Relaxed structures from a DFT study of Ti at the Σ3 (111)[1-10] symmetric tilt grain boundary (coherent twin) in fcc Cu

They can include metastable forms and reference structures, such as a clean host or a free molecule. Learned potentials proposed many of the starting structures, and made any amorphous part.

A bicrystal and its third vector (Cu143Ti), relaxed in r2SCAN:
144
Lattice="7.5851 -4.3793 0 7.5851 4.3793 0 0 0 24.7944" pbc="T T T"
Cu 5.044 -2.181 0.001
Cu 10.099 -2.183 0
Cu 1.251 0.008 0
Cu 3.777 0.009 0
Cu 6.307 0.007 0.001
Cu 8.836 0.009 0.001
Cu 11.363 0.009 0.001
Cu 13.891 0.007 0.001
Cu 7.569 2.198 0.001
Cu 6.308 -2.911 2.067
Cu 8.834 -2.911 2.066
Cu 2.514 -0.723 2.066
Cu 5.041 -0.721 2.065
Cu 7.571 -0.723 2.067
Cu 10.099 -0.724 2.065
Cu 12.627 -0.723 2.067
Cu 3.779 1.468 2.066
Cu 6.305 1.468 2.067
Cu 8.836 1.469 2.067
Cu 11.362 1.469 2.067
Cu 7.572 3.659 2.065
Cu 7.57 -3.64 4.129
Cu 3.777 -1.453 4.129
Cu 8.833 -1.452 4.129
Cu 11.365 -1.452 4.129
Cu 6.3 -1.448 4.122
Cu 2.514 0.738 4.121
Cu 5.043 0.739 4.129
Cu 7.571 0.738 4.127
Cu 10.099 0.73 4.121
Cu 12.627 0.738 4.127
Cu 6.313 2.932 4.122
Cu 8.836 2.926 4.129
Cu 5.038 -2.18 6.195
Cu 7.556 -2.173 6.177
Cu 10.099 -2.182 6.182
Cu 1.25 0.008 6.182
Cu 3.778 0.008 6.182
Cu 6.303 0.011 6.195
Cu 8.834 0.004 6.195
Cu 11.364 0.004 6.195
Cu 13.895 0.011 6.195
Cu 5.057 2.206 6.177
Cu 7.575 2.199 6.195
Cu 10.099 2.181 6.177
Cu 8.816 -2.9 8.228
Cu 2.514 -0.744 8.228
Cu 3.797 1.479 8.227
Cu 6.298 -2.904 8.257
Cu 5.031 -0.716 8.264
Cu 7.56 -0.718 8.257
Cu 10.099 -0.734 8.264
Cu 12.638 -0.718 8.257
Cu 6.316 1.475 8.257
Cu 8.837 1.456 8.257
Cu 11.361 1.456 8.257
Cu 7.582 3.664 8.264
Cu 7.536 -3.641 10.331
Cu 3.795 -1.483 10.331
Cu 6.307 -1.452 10.331
Cu 8.817 -1.422 10.331
Cu 11.381 -1.422 10.331
Ti 2.514 0.738 10.34
Cu 5.078 0.738 10.331
Cu 7.571 0.738 10.329
Cu 10.099 0.738 10.331
Cu 12.628 0.738 10.329
Cu 6.307 2.927 10.331
Cu 8.818 2.897 10.331
Cu 5.052 -2.187 12.408
Cu 7.582 -2.188 12.408
Cu 10.099 -2.154 12.441
Cu 1.226 -0.006 12.441
Cu 3.802 -0.006 12.441
Cu 6.316 0.002 12.409
Cu 8.836 0.019 12.409
Cu 11.363 0.019 12.409
Cu 13.883 0.002 12.409
Cu 5.031 2.191 12.408
Cu 7.561 2.193 12.409
Cu 10.099 2.211 12.408
Cu 7.563 -3.638 14.493
Cu 3.779 -1.461 14.493
Cu 6.303 -1.45 14.476
Cu 8.828 -1.446 14.493
Cu 11.371 -1.446 14.493
Cu 2.514 0.738 14.486
Cu 5.051 0.741 14.493
Cu 7.571 0.738 14.475
Cu 10.099 0.734 14.476
Cu 12.628 0.738 14.475
Cu 6.31 2.929 14.476
Cu 8.834 2.919 14.493
Cu 6.302 -2.908 16.545
Cu 8.834 -2.911 16.546
Cu 2.514 -0.722 16.546
Cu 5.04 -0.72 16.545
Cu 7.566 -0.719 16.545
Cu 10.099 -0.725 16.545
Cu 12.633 -0.72 16.545
Cu 3.779 1.468 16.546
Cu 6.311 1.471 16.545
Cu 8.836 1.462 16.545
Cu 11.363 1.462 16.545
Cu 7.574 3.659 16.545
Cu 5.041 -2.18 18.606
Cu 7.571 -2.181 18.606
Cu 10.099 -2.181 18.607
Cu 1.25 0.008 18.607
Cu 3.779 0.008 18.607
Cu 6.305 0.009 18.606
Cu 8.835 0.006 18.606
Cu 11.363 0.006 18.606
Cu 13.894 0.009 18.606
Cu 5.043 2.198 18.606
Cu 7.573 2.199 18.606
Cu 10.099 2.198 18.606
Cu 7.571 -3.641 20.668
Cu 3.778 -1.451 20.668
Cu 6.306 -1.451 20.671
Cu 8.835 -1.452 20.668
Cu 11.363 -1.452 20.668
Cu 2.514 0.738 20.665
Cu 5.042 0.738 20.668
Cu 7.571 0.738 20.663
Cu 10.099 0.737 20.671
Cu 12.628 0.738 20.663
Cu 6.307 2.928 20.671
Cu 8.835 2.928 20.668
Cu 6.306 -2.914 22.728
Cu 8.836 -2.912 22.727
Cu 2.514 -0.72 22.727
Cu 5.041 -0.721 22.73
Cu 7.573 -0.72 22.728
Cu 10.099 -0.723 22.73
Cu 12.626 -0.72 22.728
Cu 3.777 1.467 22.728
Cu 6.307 1.465 22.728
Cu 8.832 1.469 22.728
Cu 11.366 1.469 22.728
Cu 7.572 3.658 22.729
Cu 7.57 -2.182 24.791
Cu 5.043 2.198 24.791
Cu 10.099 2.198 24.791

A bicrystal and its third vector (Cu71Ti), relaxed in r2SCAN:
72
Lattice="5.0567 4.3793 -0.0011 -2.5284 4.3793 0.0004 -0.0048 -0.0005 24.8483" pbc="T T T"
Cu 3.788 4.392 -0.003
Cu 1.259 1.47 2.059
Cu -0.002 3.66 2.059
Cu 2.525 3.656 2.065
Cu 1.259 5.849 2.063
Cu 3.788 5.85 2.066
Cu 2.52 8.034 2.058
Cu -0.007 0.729 4.118
Cu -1.27 2.931 4.114
Cu 1.259 2.924 4.125
Cu -0.006 5.114 4.124
Cu 2.522 5.115 4.127
Cu 1.259 7.303 4.133
Cu -0.017 2.185 6.161
Cu 2.523 2.193 6.193
Cu -1.272 4.381 6.186
Cu 1.261 4.381 6.189
Cu 3.783 4.379 6.203
Cu 2.533 6.578 6.184
Cu 1.241 1.465 8.236
Cu -0.008 3.635 8.233
Cu 1.277 5.847 8.242
Cu 2.521 3.643 8.281
Cu 3.783 5.837 8.263
Cu 2.528 8.035 8.272
Cu -0.024 0.746 10.352
Cu -1.294 2.899 10.351
Cu 1.255 2.917 10.35
Ti -0.008 5.108 10.361
Cu 2.537 5.088 10.351
Cu 1.282 7.313 10.356
Cu -0.005 2.191 12.436
Cu 3.788 4.378 12.443
Cu 2.515 6.556 12.44
Cu 2.522 2.203 12.475
Cu -1.295 4.362 12.469
Cu 1.274 4.366 12.471
Cu -0.015 0.731 14.525
Cu -1.274 2.908 14.528
Cu 1.251 2.915 14.541
Cu -0.012 5.105 14.522
Cu 2.526 5.105 14.525
Cu 1.261 7.304 14.528
Cu 1.252 1.455 16.588
Cu 2.518 3.649 16.588
Cu -0.012 3.651 16.593
Cu 1.256 5.838 16.585
Cu 3.783 5.839 16.596
Cu 2.521 8.03 16.588
Cu 2.518 2.192 18.649
Cu 3.782 4.38 18.648
Cu -0.009 2.194 18.653
Cu -1.274 4.382 18.656
Cu 1.255 4.383 18.653
Cu 2.518 6.574 18.652
Cu -0.013 0.734 20.713
Cu -1.276 2.926 20.72
Cu 1.252 2.924 20.718
Cu -0.011 5.114 20.715
Cu 2.518 5.115 20.711
Cu 1.252 7.304 20.715
Cu 1.249 1.465 22.775
Cu -0.012 3.659 22.778
Cu 2.515 3.66 22.775
Cu 1.254 5.845 22.774
Cu 3.78 5.847 22.776
Cu 2.513 8.037 22.778
Cu -0.008 2.2 24.842
Cu 2.521 2.2 24.837
Cu -1.274 4.389 24.846
Cu 1.257 4.39 24.845
Cu 2.52 6.578 24.843

A bicrystal and its third vector (Cu35Ti), relaxed in r2SCAN:
36
Lattice="3.7926 2.1896 -0.0001 -3.7926 2.1896 -0.0001 0 -0.0008 24.9007" pbc="T T T"
Cu -1.273 1.464 2.053
Cu 1.253 1.468 2.053
Cu -0.006 3.658 2.053
Cu -0.008 0.736 4.12
Cu -1.273 2.926 4.098
Cu 1.255 2.926 4.12
Cu -2.529 2.2 6.172
Cu -0.016 2.2 6.172
Cu 2.52 2.186 6.172
Cu -1.272 1.446 8.244
Cu 1.24 1.475 8.244
Cu 0.009 3.665 8.244
Cu -0.008 0.735 10.372
Ti -1.272 2.925 10.382
Cu 1.256 2.925 10.372
Cu -2.561 2.181 12.51
Cu 0.016 2.181 12.51
Cu 2.52 2.223 12.51
Cu -0.009 0.735 14.6
Cu -1.273 2.925 14.556
Cu 1.255 2.925 14.6
Cu -1.274 1.469 16.645
Cu 1.258 1.464 16.645
Cu -0.013 3.653 16.645
Cu -2.541 2.194 18.705
Cu -0.008 2.194 18.705
Cu 2.518 2.198 18.705
Cu -0.01 0.736 20.765
Cu -1.274 2.925 20.766
Cu 1.254 2.925 20.765
Cu -1.274 1.464 22.824
Cu 1.253 1.467 22.824
Cu -0.008 3.656 22.824
Cu -2.534 2.198 24.888
Cu -0.012 2.198 24.888
Cu 2.52 2.193 24.888
